Relaxed surfaces of Ti2B3SnNa (P-3m1)

Miller indices refer to the conventional cell with roughly a = 3.1 Å, c = 22.7 Å. A slab's termination, or an adsorbate's site, needn't be the most stable one. Unless it was free, the lattice is the bulk crystal's, which may come from another functional.

A (0001) slab (6 B, 2 Na, 2 Sn and 4 Ti atoms), relaxed in r2SCAN:
14
Lattice="3.0973 0 0 -1.5486 2.6823 0 0 0 34.3406" pbc="T T F"
Na 0 1.788 7.359
Sn 1.549 0.894 10.079
Ti 0 0 12.451
B 1.549 0.894 13.972
B 0 1.788 13.955
Ti 0 0 15.564
B 1.549 0.894 17.173
B 0 1.788 17.168
Ti 0 0 18.776
B 1.549 0.894 20.385
B 0 1.788 20.368
Ti 0 0 21.89
Sn 0 1.788 24.261
Na 1.549 0.894 26.981

A (11-22) slab (42 B, 14 Na, 14 Sn and 28 Ti atoms), relaxed in r2SCAN with the first 38 atoms held:
98
Lattice="5.3646 0 0 0 22.9206 0 0 0 26.303" pbc="T T F"
Na 3.576 8.834 11.221
Ti 2.682 20.282 11.219
B 0.894 21.877 11.437
B 4.471 21.872 11.436
Ti 2.682 0.546 11.654
Na 1.788 11.994 11.652
B 0.894 2.137 11.871
B 4.471 2.121 11.868
Sn 3.576 14.644 12.013
Ti 2.682 3.628 12.074
Ti 0 16.991 12.333
Sn 4.471 5.975 12.394
B 1.788 18.481 12.537
B 3.576 18.498 12.539
Na 0.894 8.624 12.755
Ti 0 20.072 12.754
B 1.788 21.663 12.971
B 3.576 21.667 12.971
Ti 0 0.337 13.188
Na 4.471 11.785 13.186
B 1.788 1.911 13.403
B 3.576 1.928 13.405
Sn 0.894 14.435 13.548
Ti 0 3.418 13.608
Sn 1.788 5.765 13.928
Ti 2.682 16.782 13.868
B 0.894 18.289 14.073
B 4.471 18.272 14.071
Na 3.576 8.415 14.29
Ti 2.682 19.863 14.288
B 0.894 21.458 14.506
B 4.471 21.453 14.505
Ti 2.682 0.128 14.722
Na 1.788 11.576 14.721
B 0.894 1.719 14.939
B 4.471 1.702 14.937
Ti 2.682 3.209 15.143
Sn 3.576 14.225 15.082
Sn 0.85 15.733 7.002
Na 1.738 12.819 7.324
Ti 2.672 17.94 7.694
B 0.87 19.217 8.038
B 4.484 19.209 8.026
Ti 2.681 20.78 8.245
Sn 3.566 15.29 8.425
B 0.861 22.288 8.477
B 4.504 22.281 8.478
Ti 2.688 0.895 8.66
Na 1.015 8.752 8.755
B 0.878 2.493 8.871
B 4.491 2.472 8.883
Ti 2.703 3.816 8.95
Sn 4.402 6.238 9.089
Ti 5.355 17.491 9.208
B 1.788 18.946 9.506
B 3.568 18.963 9.501
Na 4.373 12.375 9.59
Ti 5.363 20.529 9.728
B 1.794 22.088 9.94
B 3.571 22.089 9.941
Ti 0.001 0.73 10.143
Sn 0.94 14.855 10.171
B 1.794 2.294 10.354
B 3.573 2.309 10.365
Ti 0.003 3.799 10.485
Sn 1.767 6.147 10.557
Ti 2.685 17.205 10.796
B 0.896 18.703 11.017
B 4.468 18.685 11.011
Ti 5.362 16.591 15.446
B 1.792 18.09 15.572
B 3.572 18.103 15.584
Sn 4.44 5.577 15.774
Ti -0.001 19.668 15.805
B 1.793 21.236 16.002
B 3.571 21.235 16.002
Ti 0 22.797 16.215
B 1.792 1.44 16.443
B 3.571 1.458 16.437
Na 1.103 8.075 16.357
Ti 0.001 2.918 16.767
Na 4.291 11.585 16.771
Sn 1.018 14.109 16.791
Ti 2.664 16.547 16.948
B 0.878 17.909 17.052
B 4.489 17.886 17.063
Ti 2.677 19.495 17.276
Sn 1.822 5.136 17.435
B 0.861 21.041 17.465
B 4.502 21.031 17.465
Ti 2.684 22.542 17.697
B 0.878 1.195 17.925
B 4.487 1.181 17.907
Ti 2.69 2.469 18.241
Na 3.881 7.757 18.395
Na 1.536 11.202 18.664
Sn 4.451 4.608 19.031
Na 1.707 5.496 20.514

A (01-13) slab (30 B, 10 Na, 10 Sn and 20 Ti atoms), relaxed in r2SCAN with the first 26 atoms held:
70
Lattice="3.0973 0 0 -1.5486 24.0939 0 0 0 27.2304" pbc="T T F"
B 1.549 23.494 11.394
Ti 0 4.446 11.504
Na 0 9.797 11.505
Sn 1.549 6.978 11.555
Na 0 13.401 12.125
Sn 1.549 16.22 12.075
Ti 0 18.752 12.126
B 0 23.797 12.236
Ti 0 1.515 12.542
B 1.549 20.468 12.467
B 1.549 3.311 12.854
B 0 20.782 13.304
Ti 1.549 22.579 13.616
B 0 3.626 13.691
B 1.549 0.296 13.923
Ti 1.549 5.342 14.032
Na 1.549 10.693 14.033
Sn 0 7.874 14.083
Sn 0 17.116 14.603
Na 1.549 14.297 14.653
Ti 1.549 19.647 14.655
B 0 0.599 14.764
B 0 21.364 14.995
Ti 1.549 2.411 15.071
B 0 4.207 15.383
B 1.549 21.678 15.832
B 1.549 18.931 7.729
Ti 1.549 23.966 7.704
B 1.549 1.479 7.958
B 0 19.074 8.218
Na 1.549 8.668 8.485
B 0 1.894 8.614
Sn 0 5.957 8.695
Ti 1.549 20.902 8.702
Na 1.549 12.532 8.882
B 0 22.677 8.91
Ti 1.549 3.555 9.064
Sn 0 15.372 9.195
Ti 1.549 17.842 9.606
B 1.549 22.955 9.74
B 0 19.596 9.961
Ti 1.549 0.636 10.105
B 0 2.441 10.361
B 1.549 19.902 10.789
Ti 0 21.709 11.118
B 1.549 2.733 11.186
Ti 0 23.455 16.106
B 1.549 4.538 16.197
B 0 1.179 16.425
Ti 0 6.265 16.515
Sn 1.549 8.868 16.862
Na 0 11.665 17.193
Ti 0 20.527 17.198
B 1.549 1.473 17.257
Sn 1.549 18.068 17.444
Ti 0 3.301 17.543
B 1.549 22.258 17.474
Na 0 15.268 17.665
B 1.549 5.091 17.896
B 0 22.549 18.303
Ti 0 0.199 18.516
B 0 5.47 18.615
B 1.549 2.033 18.986
Ti 1.549 6.965 19.092
B 0 2.214 19.46
Ti 1.549 21.349 19.512
Sn 0 9.361 19.83
Sn 0 19.081 20.21
Na 1.549 12.205 20.414
Na 1.549 16.361 20.693

A (11-23) slab (42 B, 14 Na, 14 Sn and 28 Ti atoms), relaxed in r2SCAN with the first 42 atoms held:
98
Lattice="5.3646 0 0 2.6823 23.1807 0 0 0 26.7637" pbc="T T F"
B 4.471 18.171 11.221
B 6.259 18.187 11.224
Ti 2.682 3.07 11.293
Na 1.788 11.446 11.426
Ti 2.682 19.744 11.542
Sn 4.471 5.39 11.768
B 4.471 21.316 11.864
B 6.259 21.321 11.865
Sn 3.576 14.066 11.962
Ti 2.682 22.893 12.187
Na 6.259 8.01 12.304
Ti 5.365 16.386 12.436
B 1.788 1.269 12.505
B 3.576 1.286 12.509
B 3.576 17.877 12.741
B 7.153 17.86 12.738
Ti 5.365 2.759 12.81
Na 4.471 11.135 12.943
Ti 5.365 19.433 13.06
Sn 1.788 5.08 13.285
B 3.576 21.01 13.382
B 7.153 21.006 13.381
Sn 6.259 13.755 13.479
Ti 5.365 22.583 13.704
Na 3.576 7.7 13.821
B 0.894 0.975 14.026
B 4.471 0.959 14.022
Ti 2.682 16.076 13.954
Ti 2.682 2.449 14.327
B 4.471 17.55 14.255
B 6.259 17.566 14.258
Na 1.788 10.825 14.46
Ti 2.682 19.123 14.577
Sn 4.471 4.77 14.802
B 4.471 20.695 14.899
B 6.259 20.7 14.899
Sn 3.576 13.445 14.996
Ti 2.682 22.272 15.221
Na 0.894 7.39 15.338
B 1.788 0.648 15.54
B 3.576 0.665 15.543
Ti 5.365 15.766 15.471
Sn 6.215 15.465 7.04
Na 1.788 12.55 7.076
Ti 2.667 17.653 7.861
B 4.484 18.89 8.279
B 6.234 18.899 8.292
Na 1.228 8.752 8.372
Sn 3.552 14.963 8.441
Ti 2.679 20.448 8.608
B 4.505 21.934 8.943
B 6.226 21.941 8.941
Ti 5.37 0.286 9.234
Na 4.388 11.936 9.326
Ti 5.357 17.096 9.343
B 1.808 1.864 9.571
B 3.553 1.89 9.563
B 3.568 18.548 9.735
B 7.153 18.533 9.739
Ti 5.384 3.211 9.763
Sn 1.654 5.637 10.07
Sn 6.297 14.387 10.135
Ti 5.363 20.097 10.066
Na 3.803 8.069 10.211
B 3.57 21.641 10.386
B 7.159 21.642 10.386
Ti 2.682 0.015 10.686
Ti 2.683 16.706 10.914
B 0.89 1.573 11.027
B 4.473 1.562 11.014
B 3.574 17.274 15.749
B 7.157 17.262 15.737
Ti 5.364 2.129 15.85
Ti 5.365 18.82 16.078
B 3.571 20.375 16.378
B 7.159 20.375 16.378
Sn 1.75 4.449 16.629
Na 4.244 10.766 16.553
Sn 6.393 13.198 16.693
Ti 5.367 21.919 16.698
B 0.894 0.303 17.025
B 4.479 0.287 17.028
Ti 2.663 15.624 17
B 4.493 16.945 17.201
B 6.239 16.971 17.192
Ti 2.69 1.739 17.421
Na 3.659 6.9 17.438
Ti 2.677 18.549 17.529
B 4.503 20.075 17.822
B 6.225 20.082 17.821
Ti 2.685 21.568 18.156
Sn 4.495 3.872 18.323
Na 1.455 10.083 18.391
B 4.495 23.117 18.471
B 6.246 23.126 18.485
Ti 5.38 1.183 18.902
Sn 1.832 3.37 19.724
Na 0.895 6.286 19.688

A (10-13) slab (30 B, 10 Na, 10 Sn and 20 Ti atoms), relaxed in r2SCAN with the first 30 atoms held:
70
Lattice="3.0973 0 0 1.5486 24.0939 0 0 0 29.0323" pbc="T T F"
Ti 3.097 2.655 12.132
B 1.549 21.707 12.243
Sn 3.097 14.13 12.404
B 1.549 0.922 12.467
Ti 3.097 19.891 12.548
B 1.549 18.079 12.854
Na 1.549 7.707 12.973
Na 3.097 11.012 13.196
B 3.097 0.64 13.315
Ti 3.097 22.921 13.621
B 3.097 17.796 13.703
Sn 1.549 4.589 13.766
B 1.549 21.106 13.927
Ti 1.549 16.064 14.037
Ti 1.549 1.759 14.66
B 3.097 20.811 14.771
Sn 1.549 13.234 14.932
B 3.097 0.027 14.995
Ti 1.549 18.996 15.076
B 3.097 17.183 15.383
Na 3.097 6.811 15.502
Na 1.549 10.116 15.724
B 3.097 23.838 15.843
Ti 1.549 22.025 16.15
B 1.549 16.9 16.231
Sn 3.097 3.693 16.294
B 3.097 20.21 16.455
Ti 3.097 15.168 16.566
Ti 3.097 0.863 17.188
B 1.549 19.915 17.299
B 1.549 2.429 7.757
B 3.097 2.299 8.228
Ti 1.549 0.412 8.691
B 1.549 22.866 9.032
Ti 1.549 3.474 9.665
Sn 1.549 15.215 9.715
B 3.097 22.487 9.688
Na 3.097 8.643 9.91
B 3.097 1.743 9.961
Na 1.549 12.162 10.001
Ti 1.549 20.731 10.123
B 3.097 19.079 10.436
B 1.549 1.473 10.808
Sn 3.097 5.595 10.895
B 1.549 18.663 11.1
Ti 1.549 23.781 11.167
B 3.097 21.966 11.416
Ti 3.097 16.971 11.515
Ti 3.097 18.125 17.533
B 3.097 23.217 17.497
Sn 3.097 12.261 17.745
B 1.549 16.332 17.899
B 1.549 22.924 18.325
Na 1.549 5.743 18.509
Ti 3.097 21.139 18.563
B 3.097 16.074 18.74
Na 3.097 9.3 18.831
B 1.549 19.399 19.016
Sn 1.549 2.681 19.149
Ti 1.549 14.322 19.105
Ti 3.097 23.985 19.629
B 3.097 19.013 19.679
Ti 1.549 17.355 20.003
B 3.097 15.591 20.442
Sn 1.549 11.492 20.802
B 1.549 15.233 21.172
Na 3.097 4.416 21.637
Sn 3.097 1.295 21.694
Ti 3.097 13.787 21.673
Na 1.549 8.219 21.757

A (10-13) slab (42 B, 14 Na, 14 Sn and 28 Ti atoms), relaxed in r2SCAN with the first 30 atoms held:
98
Lattice="3.0973 0 0 1.5486 24.0939 0 0 0 34.0888" pbc="T T F"
Ti 1.549 1.759 14.66
B 3.097 20.811 14.771
Sn 1.549 13.234 14.932
B 3.097 0.027 14.995
Ti 1.549 18.996 15.076
B 3.097 17.183 15.383
Na 3.097 6.811 15.502
Na 1.549 10.116 15.724
B 3.097 23.838 15.843
Ti 1.549 22.025 16.15
B 1.549 16.9 16.231
Sn 3.097 3.693 16.294
B 3.097 20.21 16.455
Ti 3.097 15.168 16.566
Ti 3.097 0.863 17.188
B 1.549 19.915 17.299
Sn 3.097 12.338 17.46
B 3.097 23.225 17.523
Ti 3.097 18.1 17.604
B 1.549 16.288 17.911
Na 1.549 5.915 18.03
Na 3.097 9.22 18.252
B 1.549 22.942 18.371
Ti 3.097 21.13 18.678
Sn 1.549 2.797 18.822
B 3.097 16.005 18.759
B 1.549 19.314 18.983
Ti 1.549 14.272 19.094
Ti 3.097 24.061 19.717
B 3.097 19.02 19.827
B 1.549 2.329 7.744
B 3.097 2.203 8.221
Ti 1.549 0.337 8.715
B 1.549 22.802 9.085
Na 3.097 8.703 9.547
Sn 1.549 15.405 9.543
Ti 1.549 3.392 9.64
Na 1.549 12.304 9.609
B 3.097 22.437 9.743
B 3.097 1.669 9.964
Ti 1.549 20.71 10.189
B 3.097 19.077 10.502
Sn 3.097 5.589 10.693
B 1.549 1.413 10.82
B 1.549 18.663 11.149
Ti 1.549 23.732 11.21
Ti 3.097 16.984 11.515
B 3.097 21.924 11.479
Ti 3.097 2.615 12.109
Sn 3.097 14.178 12.107
B 1.549 21.655 12.312
B 1.549 0.893 12.505
Na 1.549 7.762 12.549
Ti 3.097 19.872 12.654
Na 3.097 11.148 12.767
B 1.549 18.056 12.874
B 3.097 0.621 13.339
Sn 1.549 4.683 13.515
B 3.097 17.775 13.707
Ti 3.097 22.902 13.666
Ti 1.549 16.037 14.033
B 1.549 21.099 13.974
B 1.549 22.349 20.044
Ti 1.549 17.21 20.1
Sn 1.549 11.355 20.174
B 3.097 15.392 20.415
Na 3.097 4.902 20.89
B 3.097 22.063 20.876
Na 1.549 8.265 21.169
B 1.549 15.109 21.246
Ti 1.549 20.249 21.166
B 3.097 18.438 21.465
Sn 3.097 1.864 21.561
Ti 3.097 13.381 21.61
B 1.549 18.149 22.287
Ti 1.549 23.157 22.267
B 3.097 21.423 22.531
Ti 3.097 16.351 22.551
B 1.549 14.563 22.929
Sn 3.097 10.457 22.969
B 1.549 21.122 23.355
Ti 3.097 19.349 23.575
B 3.097 14.313 23.775
Na 1.549 3.925 23.861
B 1.549 17.625 24.017
Na 3.097 7.501 24.192
Ti 1.549 12.572 24.169
Sn 1.549 0.824 24.294
B 3.097 17.247 24.684
Ti 3.097 22.13 24.692
Ti 1.549 15.598 25.027
B 3.097 13.847 25.483
Sn 1.549 9.745 26.04
B 1.549 13.508 26.222
Ti 3.097 12.079 26.766
Sn 1.549 23.429 26.817
Na 3.097 2.45 26.891
Na 1.549 6.32 27.063

A (01-12) slab (48 B, 16 Na, 16 Sn and 32 Ti atoms), relaxed in r2SCAN with the first 44 atoms held:
112
Lattice="6.1945 0 0 0 23.3354 0 0 0 25.2619" pbc="T T F"
Na 0 13.425 10.659
Na 3.097 13.425 10.659
Sn 1.549 16.234 10.915
Sn 4.646 16.234 10.915
B 1.549 0.203 11.026
B 4.646 0.203 11.026
B 0 3.538 11.157
B 3.097 3.538 11.157
Ti 0 18.744 11.24
Ti 3.097 18.744 11.24
Ti 1.549 5.208 11.682
Ti 4.646 5.208 11.682
B 1.549 20.414 11.765
B 4.646 20.414 11.765
B 0 0.413 11.896
B 3.097 0.413 11.896
Sn 0 7.718 12.007
Sn 3.097 7.718 12.007
Na 1.549 10.527 12.263
Na 4.646 10.527 12.263
Ti 1.549 2.181 12.397
Ti 4.646 2.181 12.397
B 0 20.636 12.631
B 3.097 20.636 12.631
B 0 3.933 12.902
B 3.097 3.933 12.902
Ti 1.549 22.388 13.136
Ti 4.646 22.388 13.136
Na 1.549 14.042 13.27
Na 4.646 14.042 13.27
Sn 0 16.85 13.525
Sn 3.097 16.85 13.525
B 0 0.82 13.637
B 3.097 0.82 13.637
B 1.549 4.155 13.768
B 4.646 4.155 13.768
Ti 1.549 19.361 13.851
Ti 4.646 19.361 13.851
Ti 0 5.824 14.292
Ti 3.097 5.824 14.292
B 0 21.031 14.375
B 3.097 21.031 14.375
B 1.549 1.03 14.506
B 4.646 1.03 14.506
Na 1.557 13.196 7.463
Na 4.637 13.196 7.463
B 0 19.605 7.576
Sn 3.097 15.947 7.943
B 0 2.832 8.039
B 3.097 2.837 8.038
Sn 0 15.866 8.024
Ti 1.492 21.242 8.069
Ti 4.702 21.242 8.069
B 1.548 2.981 8.518
B 4.646 2.981 8.518
B 3.097 22.819 8.545
Ti 1.487 18.293 8.585
Ti 4.708 18.293 8.585
B 0 22.862 8.576
Na 0 9.873 9.004
Na 3.097 9.873 8.989
Ti 0 4.695 9.184
Ti 3.097 4.692 9.178
Sn 1.549 7.134 9.177
Sn 4.646 7.134 9.177
B 3.097 19.858 9.196
B 0 19.893 9.254
B 1.55 23.136 9.291
B 4.644 23.136 9.291
Ti 0 1.547 9.835
Ti 3.097 1.546 9.829
B 1.564 20.056 10.062
B 4.631 20.056 10.062
B 1.548 3.336 10.3
B 4.646 3.336 10.3
Ti 0 21.781 10.619
Ti 3.097 21.783 10.607
Ti 0 2.786 14.924
Ti 3.097 2.79 14.921
Sn 1.552 8.377 14.945
Sn 4.643 8.377 14.945
B 1.545 21.246 15.213
B 4.65 21.246 15.213
B 1.548 4.5 15.483
B 4.646 4.5 15.483
Na 0 11.131 15.454
Na 3.097 11.212 15.466
Ti 0 22.974 15.731
Ti 3.097 23.005 15.704
B 1.545 1.4 16.252
B 4.65 1.4 16.252
B 0 4.693 16.335
B 3.097 4.694 16.335
Na 0 14.721 16.334
Ti 3.097 19.912 16.342
Sn 1.516 17.506 16.407
Sn 4.679 17.506 16.407
Ti 0 20.047 16.403
Ti 1.548 6.269 16.905
Ti 4.646 6.269 16.905
B 1.613 21.59 16.914
B 4.581 21.59 16.914
B 0 1.709 16.975
B 3.097 1.733 16.974
Na 3.097 14.845 17.192
Ti 1.548 3.276 17.407
Ti 4.647 3.276 17.407
B 3.097 21.744 17.484
Sn 0 8.467 17.95
Sn 3.097 8.453 17.962
Na 1.55 11.153 18.609
Na 4.644 11.153 18.609
